Relaxed structures from a DFT study of the aqueous equilibrium [Pb(NO3)(H2O)4]⁺ ⇌ [Pb(NO3)(OH)(H2O)3] + H⁺; ligand, in any protonation state: nitrate

They can include metastable forms and fragments. Learned potentials proposed many of the starting structures.

A dissolved species (8 H, 1 N, 7 O and 1 Pb atoms, charge +1, singlet), relaxed in B3LYP-D4 in a continuum of water:
17
pbc="F F F"
Pb 0.499 0.653 0.558
O -0.741 -1.553 -0.186
N -0.569 -1.428 -1.432
O 0.045 -0.403 -1.838
O -0.986 -2.278 -2.22
O -0.572 -0.468 2.703
O 2.366 -1.227 0.369
O -1.959 1.269 0.107
O 0.676 2.674 -1.226
H 0.357 2.378 -2.094
H 1.962 -2.083 0.152
H 0.095 -0.648 3.386
H -2.251 2.022 0.647
H -2.548 0.538 0.355
H 2.962 -1.041 -0.375
H -0.932 -1.341 2.475
H 1.597 2.937 -1.38

A dissolved species (6 H, 1 N, 6 O and 1 Pb atoms, charge +1, singlet), relaxed in B3LYP-D4 in a continuum of water:
14
pbc="F F F"
Pb -0.321 0.676 -0.98
O 1.182 1.314 1.087
N 2.232 0.708 0.727
O 2.194 0.066 -0.359
O 3.252 0.742 1.413
O -0.138 -1.565 -2.311
O -0.603 -1.191 0.633
O -2.188 1.521 0.638
H -2.309 2.483 0.58
H -1.468 -1.626 0.553
H 0.211 -1.424 -3.206
H 0.484 -2.185 -1.895
H -1.967 1.352 1.569
H -0.562 -0.872 1.55

A dissolved species (4 H, 1 N, 5 O and 1 Pb atoms, charge +1, singlet), relaxed in B3LYP-D4 in a continuum of water:
11
pbc="F F F"
Pb 1.029 -0.741 -0.956
O 0.48 -0.674 1.482
N -0.4 -1.593 1.57
O -0.904 -1.869 2.653
O -0.719 -2.19 0.512
O -1.132 0.431 -1.143
O 1.726 1.555 -0.239
H 1.887 2.151 -0.991
H -1.147 1.1 -1.849
H -1.868 -0.172 -1.341
H 1.05 2.002 0.3

A dissolved species (10 H, 1 N, 8 O and 1 Pb atoms, charge +1, singlet), relaxed in B3LYP-D4 in a continuum of water:
20
pbc="F F F"
Pb 0.031 0.745 0.844
O -0.3 -1.389 -0.468
N -0.099 -1.637 -1.694
O 0.324 -0.733 -2.454
O -0.325 -2.772 -2.124
O -0.836 -0.991 2.592
O 2.161 0.753 -0.874
O -2.589 0.509 0.525
O -0.941 1.651 -1.543
O 2.088 -0.788 1.535
H 2.69 -0.48 0.834
H 1.696 0.315 -1.615
H -0.251 -1.052 3.364
H -3.097 1.026 1.171
H -0.515 2.48 -1.812
H 2.503 -0.508 2.366
H -2.667 1.001 -0.31
H -1.702 -0.738 2.951
H -0.531 0.959 -2.1
H 2.36 1.648 -1.19

A dissolved species (8 H, 1 N, 7 O and 1 Pb atoms, charge +1, singlet), relaxed in B3LYP-D4 in a continuum of water:
17
pbc="F F F"
Pb -0.104 -0.305 -0.874
O 1.626 1.025 0.604
N 0.836 1.317 1.545
O -0.357 0.916 1.453
O 1.216 1.969 2.517
O 0.408 -2.034 0.962
O -2.578 -0.666 0.031
O 2.38 -1.02 -1.615
O -0.612 2.263 -1.391
H -3.24 -0.562 -0.672
H -0.279 -2.035 1.649
H -1.321 2.361 -2.047
H 2.398 -1.902 -2.02
H -0.957 2.688 -0.589
H -2.805 0.014 0.687
H 0.416 -2.94 0.612
H 2.976 -1.088 -0.851

A dissolved species (6 H, 1 N, 6 O and 1 Pb atoms, charge +1, singlet), relaxed in B3LYP-D4 in a continuum of water:
14
pbc="F F F"
Pb 0.632 -1.625 -0.203
O 0.446 0.148 1.561
N 0.282 1.4 1.411
O 0.235 2.122 2.409
O 0.174 1.877 0.258
O -1.509 -2.128 1.14
O -0.95 -0.128 -1.373
O 2.216 0.24 -1.054
H 2.335 0.202 -2.017
H -2.203 -2.536 0.596
H -0.747 -0.065 -2.322
H -0.71 0.746 -0.994
H -1.904 -1.306 1.477
H 1.703 1.053 -0.889

A dissolved species (8 H, 1 N, 7 O and 1 Pb atoms, charge +1, singlet), relaxed in B3LYP-D4 in a continuum of water:
17
pbc="F F F"
Pb 0.997 0.026 -1.137
O -2.181 0.461 0.608
N -1.43 -0.117 1.432
O -0.254 -0.435 1.086
O -1.821 -0.38 2.572
O -0.331 2.2 -0.67
O 1.347 -2.421 -0.339
O 2.465 0.679 0.915
O -1.356 -0.8 -1.809
H 0.947 -2.497 0.544
H 1.901 0.599 1.703
H -1.909 -0.357 -1.132
H -1.16 1.834 -0.297
H -1.636 -0.424 -2.659
H 2.289 -2.616 -0.205
H 2.725 1.614 0.888
H -0.591 2.634 -1.499

A dissolved species (10 H, 1 N, 8 O and 1 Pb atoms, charge +1, singlet), relaxed in B3LYP-D4 in a continuum of water:
20
pbc="F F F"
Pb 0.14 -0.634 -0.44
O 1.188 1.66 0.739
N 0.156 1.844 1.427
O -0.78 0.993 1.332
O 0.041 2.817 2.176
O 2.581 -0.107 -1.541
O -1.178 -2.361 1.142
O 1.727 -1.213 1.594
O -2.561 -0.23 -0.94
O -0.549 1.493 -1.93
H -3.024 -1.003 -1.298
H -0.86 -2.29 2.056
H 2.221 -0.403 1.805
H 2.511 0.009 -2.502
H -0.241 1.421 -2.847
H 2.879 0.757 -1.213
H -3.047 -0.001 -0.131
H -2.12 -2.134 1.19
H -1.491 1.24 -1.958
H 2.406 -1.857 1.337

A dissolved species (12 H, 1 N, 9 O and 1 Pb atoms, charge +1, singlet), relaxed in B3LYP-D4 in a continuum of water:
23
pbc="F F F"
Pb 0.39 -0.804 -0.004
O 0.901 1.932 -0.565
N 0.091 2.785 -1.01
O -1.123 2.468 -1.148
O 0.479 3.92 -1.311
O -1.705 -2.517 -0.208
O -0.835 -0.16 -2.238
O -0.419 -2.102 2.302
O 2.546 -0.174 -1.697
O -1.543 0.568 0.874
O 1.568 0.625 1.952
H -1.528 -3.296 -0.76
H -1.612 -2.829 0.71
H -1.131 0.75 -2.029
H -1.65 -0.68 -2.315
H 0.282 -2.628 2.717
H -0.698 -1.475 2.989
H 2.404 0.787 -1.638
H 3.399 -0.323 -1.259
H -2.374 0.072 0.784
H -1.599 1.294 0.214
H 1.691 1.481 1.509
H 2.467 0.306 2.131

A dissolved species with 12 outer waters (32 H, 1 N, 19 O and 1 Pb atoms, charge +1, singlet), relaxed in B3LYP-D4 in a continuum of water:
53
pbc="F F F"
Pb -0.244 0.656 -0.494
O 1.629 1.686 1.203
N 0.799 2.159 2.014
O -0.433 2.014 1.747
O 1.153 2.748 3.036
O -0.054 -1.157 1.381
O -2.885 0.435 -0.129
O 2.068 0.132 -1.692
O 0.05 3.119 -1.139
H -3.28 0.087 -0.965
H -0.931 -1.117 1.834
H 0.528 3.035 -1.997
H 1.911 -0.78 -2.037
H -0.856 3.475 -1.32
H -3.332 1.292 0.072
H -0.032 -2.013 0.882
H 2.779 0.031 -1.011
O 0.371 -3.405 -0.095
H -0.227 -4.167 -0.076
H 1.204 -3.691 0.373
O -2.829 1.954 3.16
H -1.907 2.142 2.893
H -2.892 0.984 3.023
O 4.122 -2.85 -1.104
H 4.211 -1.963 -0.693
H 3.322 -2.77 -1.667
O 2.743 -3.839 1.116
H 3.308 -3.585 0.347
H 2.727 -3.03 1.672
O 1.729 2.422 -3.205
H 1.365 2.182 -4.071
H 1.916 1.563 -2.757
O -2.511 4.047 -1.315
H -2.991 3.642 -0.556
H -3.005 3.766 -2.101
O -3.885 -0.523 -2.491
H -3.201 -0.498 -3.179
H -4.159 -1.453 -2.454
O 2.491 -1.319 2.341
H 1.533 -1.172 2.145
H 2.627 -1.049 3.261
O 3.957 -0.389 0.222
H 4.626 0.266 0.468
H 3.484 -0.631 1.057
O -3.868 2.826 0.785
H -4.823 2.98 0.849
H -3.565 2.591 1.702
O -2.619 -0.734 2.294
H -2.852 -0.432 1.379
H -3.218 -1.468 2.496
O 1.614 -2.486 -2.359
H 1.052 -2.876 -1.645
H 1.279 -2.837 -3.197

A dissolved species with 12 outer waters (32 H, 1 N, 19 O and 1 Pb atoms, charge +1, singlet), relaxed in B3LYP-D4 in a continuum of water:
53
pbc="F F F"
Pb 0.328 0.014 -1.959
O -2.886 -0.17 -1.259
N -2.383 -0.373 -0.142
O -1.128 -0.494 -0.029
O -3.083 -0.467 0.881
O -0.838 2.242 -1.362
O 1.512 -2.043 -0.933
O 1.731 0.974 -0.098
O -1.064 -2.242 -2.73
H 1.06 -2.369 -0.111
H 1.422 0.709 0.81
H -1.685 -2.126 -3.465
H -1.433 2.657 -2.034
H -0.329 -2.811 -3.071
H 2.407 -1.742 -0.651
H 1.662 1.962 -0.142
H -0.154 2.902 -1.114
O 1.197 -3.706 -3.083
H 1.799 -3.446 -3.797
H 1.474 -3.17 -2.301
O 1.8 2.47 3.73
H 1.552 1.606 3.312
H 1.427 2.438 4.624
O -2.676 3.194 -3.155
H -2.811 4.153 -3.121
H -3.472 2.805 -2.716
O 2.802 -2.056 2.303
H 3.29 -1.729 1.519
H 2.103 -2.627 1.936
O 1.301 3.65 -0.32
H 1.944 4.221 -0.767
H 1.166 4.035 0.589
O -1.852 -3.682 -0.493
H -1.993 -4.597 -0.778
H -1.631 -3.187 -1.316
O 0.922 4.541 2.194
H -0.018 4.683 2.384
H 1.197 3.792 2.786
O 0.208 -3.095 1.232
H -0.24 -2.464 1.835
H -0.521 -3.423 0.651
O 1.158 0.175 2.421
H 0.276 -0.224 2.603
H 1.785 -0.587 2.478
O -4.704 1.93 -1.781
H -5.453 1.604 -2.302
H -4.208 1.127 -1.522
O 3.8 -0.816 -0.016
H 4.622 -0.68 -0.509
H 3.276 0.014 -0.097
O -1.179 -1.22 2.859
H -1.549 -1.406 3.735
H -1.932 -0.944 2.293

A dissolved species with 12 outer waters (34 H, 1 N, 20 O and 1 Pb atoms, charge +1, singlet), relaxed in B3LYP-D4 in a continuum of water:
56
pbc="F F F"
Pb 0.758 0.143 -0.239
O -1.39 1.326 1.123
N -2.177 1.202 0.154
O -1.75 0.584 -0.87
O -3.32 1.654 0.181
O 0.602 2.741 -0.777
O 0.019 -1.33 1.87
O 1.048 0.529 -2.914
O -0.123 -2.098 -1.321
O 2.04 1.305 2.049
H 0.821 3.239 0.044
H 1.371 2.874 -1.376
H 0.088 -0.777 2.683
H 0.742 -2.004 1.937
H 0.992 -0.341 -3.369
H 0.212 0.985 -3.169
H 0.272 -2.937 -0.985
H 0.012 -2.105 -2.298
H 2.962 1.045 2.193
H 1.536 0.967 2.831
O -1.602 -4.993 0.951
H -2.232 -5.536 0.453
H -1.921 -4.059 0.846
O 0.294 -1.878 -4.026
H 0.704 -2.537 -4.606
H -0.518 -1.549 -4.492
O -1.897 -0.688 -5.09
H -2.738 -1.109 -4.857
H -1.857 0.129 -4.539
O 1.316 3.873 1.664
H 2.078 4.468 1.594
H 1.691 2.982 1.885
O -2.194 -2.343 0.612
H -1.513 -1.965 1.216
H -1.759 -2.234 -0.257
O 2.01 -3.198 1.884
H 2.84 -2.794 1.589
H 1.686 -3.717 1.108
O 0.353 0.398 3.981
H -0.409 1.038 4.038
H 0.571 0.138 4.888
O 0.784 -4.453 -0.206
H -0.07 -4.788 0.175
H 1.152 -5.177 -0.734
O 2.697 2.686 -2.635
H 2.278 1.822 -2.857
H 3.544 2.459 -2.223
O -1.485 1.502 -3.462
H -1.735 2.417 -3.661
H -1.795 1.327 -2.549
O -1.709 2.123 3.807
H -1.827 1.916 2.859
H -1.292 3.019 3.808
O -0.448 4.571 3.661
H 0.062 4.781 4.458
H 0.228 4.367 2.969

A dissolved species (3 H, 1 N, 5 O and 1 Pb atoms, singlet), relaxed in B3LYP-D4 in a continuum of water:
10
pbc="F F F"
Pb 0.188 -0.025 -1.504
O -1.133 -0.656 0.636
N -0.994 -1.916 0.636
O -0.311 -2.434 -0.283
O -1.519 -2.603 1.515
O 2.027 -0.208 -0.285
O -0.003 2.283 -0.424
H 2.499 0.64 -0.288
H 0.128 2.236 0.538
H -0.882 2.681 -0.54

A dissolved species (5 H, 1 N, 6 O and 1 Pb atoms, singlet), relaxed in B3LYP-D4 in a continuum of water:
13
pbc="F F F"
Pb -0.836 -0.124 0.415
O -1.91 1.713 -1.529
N -1.252 1.202 -2.466
O -0.479 0.235 -2.207
O -1.352 1.627 -3.625
O 1.163 -1.592 -0.269
O 0.298 -0.818 2.721
O 0.597 1.57 0.534
H 1.32 -1.494 -1.223
H 0.965 -2.536 -0.145
H -0.356 -1.182 3.34
H 0.648 -0.03 3.168
H 1.193 1.43 1.287

A dissolved species (1 H, 1 N, 4 O and 1 Pb atoms, singlet), relaxed in B3LYP-D4 in a continuum of water:
7
pbc="F F F"
Pb 1.298 0.243 1.202
O -0.411 -0.375 -2.635
N 0.061 -0.196 -1.517
O 0.248 0.97 -1.063
O 0.38 -1.169 -0.775
O -0.779 0.184 1.915
H -0.796 0.344 2.873

A dissolved species (7 H, 1 N, 7 O and 1 Pb atoms, singlet), relaxed in B3LYP-D4 in a continuum of water:
16
pbc="F F F"
Pb 0.139 0.833 -0.774
O 0.05 -1.923 -0.883
N -0.75 -2.61 -0.193
O -1.976 -2.345 -0.217
O -0.324 -3.546 0.501
O -0.584 0.591 1.314
O 2.294 -0.336 0.172
O -2.457 0.226 -1.154
O 1.389 2.937 0.286
H 1.454 3.689 -0.325
H 0.16 0.7 1.926
H 2.051 -1.267 0.025
H -2.99 0.679 -0.481
H 3.073 -0.19 -0.39
H 0.871 3.272 1.036
H -2.4 -0.708 -0.845

A dissolved species with 12 outer waters (29 H, 1 N, 18 O and 1 Pb atoms, singlet), relaxed in B3LYP-D4 in a continuum of water:
49
pbc="F F F"
Pb -0.438 -1.059 1.196
O -3.011 0.815 -0.838
N -2.5 -0.026 -1.588
O -1.862 -1.005 -1.1
O -2.602 0.061 -2.83
O 1.488 -1.123 -0.318
O 1.457 -0.563 2.855
O -0.389 1.202 0.966
H 1.292 -0.863 -1.261
H 1.842 -2.058 -0.299
H 2.066 0.046 2.364
H 1.035 -0.04 3.588
H 0.476 1.485 1.306
O -1.606 4.002 -2.389
H -2.065 4.43 -1.65
H -2.316 3.528 -2.89
O -3.436 2.535 -3.818
H -4.358 2.707 -3.574
H -3.238 1.643 -3.453
O 2.283 -3.631 0.102
H 1.4 -4.06 -0.003
H 2.393 -3.51 1.075
O -0.255 -4.649 -0.291
H -0.821 -4.327 0.428
H -0.551 -4.145 -1.091
O -1.808 1.918 3.107
H -1.343 1.671 2.253
H -2.637 1.416 3.1
O 3.059 0.704 1.057
H 2.611 0.066 0.458
H 2.854 1.585 0.665
O 0.165 2.101 -1.46
H -0.163 1.755 -0.577
H -0.495 2.765 -1.773
O 0.127 0.865 4.737
H -0.634 1.233 4.218
H -0.274 0.3 5.414
O 2.566 -3.088 2.812
H 2.156 -2.198 2.923
H 2.047 -3.678 3.379
O 2.44 3.078 -0.275
H 2.172 3.818 0.291
H 1.614 2.81 -0.752
O 0.898 -0.145 -2.747
H 1.694 0.046 -3.265
H 0.607 0.732 -2.381
O -0.949 -3.197 -2.509
H -1.67 -3.586 -3.025
H -1.321 -2.367 -2.134

A dissolved species with 12 outer waters (27 H, 1 N, 17 O and 1 Pb atoms, singlet), relaxed in B3LYP-D4 in a continuum of water:
46
pbc="F F F"
Pb 2.215 0.6 -3.377
O 0.859 -1.53 -2.931
N 1.714 -2.453 -3.073
O 2.905 -2.143 -3.278
O 1.36 -3.641 -3.013
O 3.022 0.412 -1.295
O 0.35 1.875 -2.374
H 3.027 1.307 -0.917
H 0.767 2.421 -1.652
H -0.39 1.349 -1.944
O 0.251 0.757 4.109
H 0.642 1.291 4.817
H 0.467 1.217 3.259
O -2.392 0.149 3.349
H -1.541 0.399 3.772
H -2.222 -0.76 3.011
O -1.679 0.565 -1.268
H -1.915 1.031 -0.435
H -1.452 -0.351 -0.972
O 1.648 3.208 -0.417
H 1.294 2.725 0.374
H 1.423 4.139 -0.274
O -1.559 -2.315 2.344
H -1.863 -3.166 2.694
H -0.619 -2.21 2.653
O 1.397 -0.719 0.468
H 0.632 -1.146 0.023
H 2.004 -0.357 -0.245
O -0.389 3.308 -4.636
H -0.004 4.192 -4.543
H -0.138 2.84 -3.807
O -2.148 1.772 1.194
H -2.345 1.191 1.978
H -2.64 2.595 1.336
O 1.003 -1.728 3.036
H 0.829 -0.907 3.547
H 1.293 -1.401 2.155
O 0.597 1.662 1.555
H -0.367 1.762 1.375
H 0.843 0.784 1.16
O -0.987 -1.899 -0.328
H -1.116 -2.695 -0.895
H -1.296 -2.138 0.576
O -1.22 -4.087 -1.99
H -1.895 -3.953 -2.673
H -0.363 -3.952 -2.45

A dissolved species with 12 outer waters (31 H, 1 N, 19 O and 1 Pb atoms, singlet), relaxed in B3LYP-D4 in a continuum of water:
52
pbc="F F F"
Pb -0.974 -1.04 0.574
O -2.446 0.081 -1.613
N -1.752 -0.357 -2.565
O -0.864 -1.2 -2.34
O -1.959 0.055 -3.729
O 1.306 -2.307 0.125
O 0.376 -0.878 2.767
O 0.147 0.868 0.075
H 1.854 -1.963 -0.626
H 1.091 -3.221 -0.118
H -0.185 -0.415 3.434
H 1.157 -0.303 2.574
H 0.927 0.916 0.662
O -2.638 0.506 1.974
H -2.328 1.403 1.688
H -2.333 0.404 2.903
O -3.145 2.785 -1.453
H -3.08 1.811 -1.557
H -4.092 2.99 -1.485
O 2.391 0.72 1.912
H 2.739 1.476 2.408
H 3.139 0.39 1.348
O -1.542 2.768 0.883
H -2.132 2.904 0.113
H -0.86 2.11 0.557
O -2.001 -2.606 5.16
H -1.809 -2.846 6.079
H -1.271 -3.01 4.627
O 0.235 -0.428 -5.44
H 0.301 -1.375 -5.636
H -0.565 -0.345 -4.877
O 2.186 0.435 -3.625
H 1.697 1.115 -3.089
H 1.527 0.098 -4.273
O -1.559 -0.011 4.484
H -1.49 0.582 5.247
H -1.767 -0.913 4.843
O 2.961 -1.344 -1.808
H 2.652 -0.705 -2.517
H 3.454 -2.037 -2.273
O 4.341 -0.169 0.256
H 3.889 -0.603 -0.51
H 4.896 -0.862 0.646
O 0.002 -3.489 3.488
H 0.774 -3.884 3.921
H 0.293 -2.588 3.209
O -1.395 2.931 -3.619
H -2.056 3.072 -2.906
H -1.591 2.024 -3.916
O 0.874 2.237 -2.092
H 0.558 1.714 -1.3
H 0.067 2.504 -2.586
